Relaxed structures: I4/mmm Pt2Si(100) on F-43m NiMnSb(100)

3 cells of Pt2Si(100) on 4 of NiMnSb(100), with [001] along [010]; the film is strained by −0.7% and −1.5% in the plane and +1.5% along its normal. The learned potential PET-MAD placed the film on the substrate, for up to three pairs of terminations. DFT then relaxed up to 6 Å on each side of the interface, with the rest of the substrate held and the rest of the film rigid, and the same atoms of each slab alone.

The interface (16 Mn, 16 Ni, 36 Pt, 16 Sb and 18 Si atoms), relaxed in r2SCAN+rVV10:
102
Lattice="4.1483 4.1483 0 -8.2965 8.2965 0 0 0 35.84" pbc="T T F"
Mn 0 0 6.87
Sb -2.074 2.074 6.87
Sb 2.074 2.074 6.87
Mn -4.148 4.148 6.87
Mn 0 4.148 6.87
Sb -6.222 6.222 6.87
Sb -2.074 6.222 6.87
Mn -4.148 8.296 6.87
Ni 0 2.074 8.337
Ni -4.148 6.222 8.337
Ni 0 6.222 8.337
Ni -4.148 10.371 8.337
Sb 0 0 9.804
Mn -2.074 2.074 9.804
Mn 2.074 2.074 9.804
Sb -4.148 4.148 9.804
Sb 0 4.148 9.804
Mn -6.222 6.222 9.804
Mn -2.074 6.222 9.804
Sb -4.148 8.296 9.804
Ni -2.074 4.148 11.27
Ni 2.074 4.148 11.27
Ni -6.222 8.296 11.27
Ni -2.074 8.296 11.27
Sb -2.052 6.215 12.725
Mn -4.151 8.304 12.733
Mn 0.003 8.283 12.734
Sb -2.097 10.375 12.722
Sb -2.047 2.076 12.793
Sb 2.045 2.07 12.79
Mn 0.012 4.137 12.786
Mn 4.135 4.156 12.784
Ni -4.149 6.218 14.151
Ni 0.03 6.213 14.235
Ni -4.18 10.371 14.228
Ni 0 2.072 14.354
Sb -4.133 4.171 15.633
Mn -2.071 6.273 15.64
Sb -4.166 8.265 15.628
Mn -2.08 10.31 15.632
Sb 4.063 4.089 15.777
Sb 0.087 4.197 15.787
Mn 2.073 6.213 15.937
Mn -6.219 10.366 15.93
Ni -2.079 4.262 16.98
Ni -6.22 8.169 16.973
Ni -2.078 8.293 16.982
Ni 2.082 4.133 17.405
Pt -2.327 2.342 18.764
Pt -0.236 4.411 18.776
Pt -5.953 10.06 18.763
Pt -3.895 12.133 18.776
Pt -5.169 5.204 18.915
Pt -3.101 7.185 18.911
Si 0.008 2.049 18.975
Si -2.783 4.792 18.974
Si -5.49 7.599 18.951
Si 0.716 5.497 20.775
Si -2.066 8.27 20.832
Si -4.843 11.041 20.774
Pt 1.054 3.099 20.927
Pt 3.113 5.144 20.926
Pt -1.69 5.811 20.889
Pt 0.36 7.887 20.891
Pt -4.492 8.649 20.881
Pt -2.437 10.729 20.881
Si 0.01 2.046 22.892
Pt -0.327 4.475 22.884
Si -2.757 4.808 22.878
Pt 1.728 6.53 22.877
Pt -3.09 7.235 22.862
Si -5.521 7.581 22.874
Pt -1.042 9.303 22.862
Pt -5.856 10.006 22.875
Pt -3.801 12.061 22.882
Pt -1.018 1.019 24.87
Pt 1.036 3.072 24.87
Pt -3.783 3.784 24.87
Si 0.701 5.503 24.883
Pt -1.73 5.838 24.87
Pt -6.549 6.55 24.87
Si -2.064 8.269 24.883
Pt -4.495 8.603 24.87
Si -4.83 11.034 24.883
Pt -0.338 4.463 26.84
Pt 1.742 6.544 26.839
Pt -3.103 7.228 26.84
Pt -1.024 9.31 26.839
Pt -5.869 9.994 26.84
Pt -3.789 12.075 26.839
Si 0.011 2.048 26.959
Si -2.754 4.813 26.959
Si -5.52 7.579 26.959
Pt 1.093 3.127 28.816
Pt 3.079 5.116 28.816
Pt -1.673 5.892 28.816
Pt 0.314 7.881 28.816
Pt -4.438 8.658 28.816
Pt -2.452 10.647 28.816
Si 0.704 5.506 28.896
Si -2.061 8.271 28.896
Si -4.827 11.037 28.896

The strained slab of I4/mmm Pt2Si(100) alone (36 Pt and 18 Si atoms), relaxed in r2SCAN+rVV10:
54
Lattice="4.1483 4.1483 0 -8.2965 8.2965 0 0 0 23.04" pbc="T T F"
Si 0.01 2.041 6.463
Si -2.756 4.806 6.463
Si -5.521 7.572 6.463
Pt -2.346 2.45 6.59
Pt -0.4 4.396 6.59
Pt -5.112 5.215 6.59
Pt -3.165 7.162 6.59
Pt -7.877 7.981 6.59
Pt -5.931 9.928 6.59
Si 0.701 5.497 8.45
Si -2.064 8.263 8.45
Si -4.83 11.028 8.45
Pt 1.053 3.084 8.544
Pt 3.115 5.145 8.544
Pt -1.712 5.849 8.544
Pt 0.349 7.911 8.544
Pt -4.478 8.615 8.544
Pt -2.417 10.676 8.544
Si 0.009 2.04 10.506
Pt -0.329 4.467 10.515
Si -2.756 4.806 10.506
Pt 1.731 6.527 10.515
Pt -3.095 7.232 10.515
Si -5.522 7.571 10.506
Pt -1.035 9.293 10.515
Pt -5.86 9.998 10.515
Pt -3.8 12.058 10.515
Pt 1.036 3.066 12.51
Pt 3.13 5.161 12.51
Si 0.701 5.497 12.524
Pt -1.73 5.832 12.51
Pt 0.365 7.926 12.51
Si -2.064 8.263 12.524
Pt -4.495 8.597 12.51
Pt -2.401 10.692 12.51
Si -4.83 11.028 12.524
Pt -0.338 4.457 14.48
Pt 1.742 6.538 14.479
Pt -3.103 7.222 14.48
Pt -1.024 9.303 14.479
Pt -5.869 9.988 14.48
Pt -3.789 12.069 14.479
Si 0.011 2.042 14.599
Si -2.754 4.807 14.599
Si -5.52 7.573 14.599
Pt 1.093 3.121 16.457
Pt 3.079 5.11 16.456
Si 0.704 5.5 16.537
Pt -1.673 5.886 16.457
Pt 0.313 7.875 16.456
Si -2.062 8.265 16.537
Pt -4.438 8.652 16.457
Pt -2.452 10.641 16.456
Si -4.827 11.031 16.537

The interface (16 Mn, 16 Ni, 36 Pt, 16 Sb and 18 Si atoms), relaxed in r2SCAN+rVV10:
102
Lattice="4.1483 4.1483 0 -8.2965 8.2965 0 0 0 35.84" pbc="T T F"
Ni 0 2.074 6.53
Ni -4.148 6.222 6.53
Ni 0 6.222 6.53
Ni -4.148 10.371 6.53
Sb 0 0 7.996
Mn -2.074 2.074 7.996
Mn 2.074 2.074 7.996
Sb -4.148 4.148 7.996
Sb 0 4.148 7.996
Mn -6.222 6.222 7.996
Mn -2.074 6.222 7.996
Sb -4.148 8.296 7.996
Ni -2.074 4.148 9.463
Ni 2.074 4.148 9.463
Ni -6.222 8.296 9.463
Ni -2.074 8.296 9.463
Mn 0 0 10.93
Sb -2.074 2.074 10.93
Sb 2.074 2.074 10.93
Mn -4.148 4.148 10.93
Mn 0 4.148 10.93
Sb -6.222 6.222 10.93
Sb -2.074 6.222 10.93
Mn -4.148 8.296 10.93
Ni -0.008 2.08 12.399
Ni -4.14 6.215 12.399
Ni -0.001 6.223 12.395
Ni -4.147 10.368 12.407
Mn 2.065 2.087 13.831
Mn -2.062 10.349 13.834
Sb -4.137 4.144 13.896
Sb -0.012 4.154 13.891
Sb 4.131 4.157 13.874
Mn -2.057 6.216 13.862
Mn 2.056 6.23 13.857
Sb -4.126 8.281 13.877
Ni -2.075 4.152 15.345
Ni 2.041 4.161 15.348
Ni -6.22 8.289 15.289
Ni -2.038 8.276 15.359
Sb -6.182 10.335 16.708
Sb -2.145 10.393 16.719
Mn 0.003 0.042 16.832
Sb -1.998 2.103 16.808
Sb -2.125 6.194 16.836
Mn -4.16 8.24 16.84
Mn 0.023 4.047 16.98
Mn -4.152 4.25 17.02
Pt -3.046 3.069 19.217
Pt -0.963 5.163 19.222
Pt 1.745 2.392 19.288
Pt -5.731 5.83 19.269
Pt 3.797 4.378 19.372
Si 1.433 4.794 19.397
Si -1.289 7.582 19.399
Pt -3.66 7.993 19.358
Si -4.071 10.337 19.361
Si -2.001 4.116 21.224
Si 0.744 1.335 21.264
Pt -1.675 1.716 21.337
Pt 0.396 3.765 21.327
Pt -4.395 4.466 21.324
Pt -2.327 6.519 21.336
Si -4.743 6.891 21.261
Pt -7.149 7.208 21.337
Pt -5.139 9.315 21.339
Pt -0.266 0.316 23.3
Pt 1.784 2.388 23.307
Pt -3.033 3.096 23.308
Si 1.452 4.814 23.316
Pt -0.967 5.136 23.307
Pt -5.78 5.841 23.308
Si -1.302 7.565 23.316
Pt -3.732 7.913 23.301
Si -4.071 10.337 23.31
Si 0.767 1.35 25.314
Pt -1.664 1.685 25.301
Pt 0.431 3.779 25.301
Si -1.998 4.116 25.314
Pt -4.429 4.45 25.301
Pt -2.335 6.545 25.301
Si -4.764 6.881 25.314
Pt -7.195 7.216 25.301
Pt -5.1 9.31 25.301
Pt -0.272 0.31 27.27
Pt 1.808 2.391 27.27
Pt -3.037 3.075 27.27
Pt -0.958 5.157 27.27
Pt -5.803 5.841 27.27
Pt -3.723 7.922 27.27
Si 1.46 4.808 27.39
Si -1.306 7.574 27.39
Si -4.071 10.339 27.39
Pt -1.607 1.739 29.247
Pt 0.379 3.728 29.247
Pt -4.372 4.505 29.247
Pt -2.386 6.494 29.247
Pt -7.138 7.27 29.247
Pt -5.152 9.259 29.247
Si 0.77 1.353 29.327
Si -1.996 4.118 29.327
Si -4.761 6.884 29.327
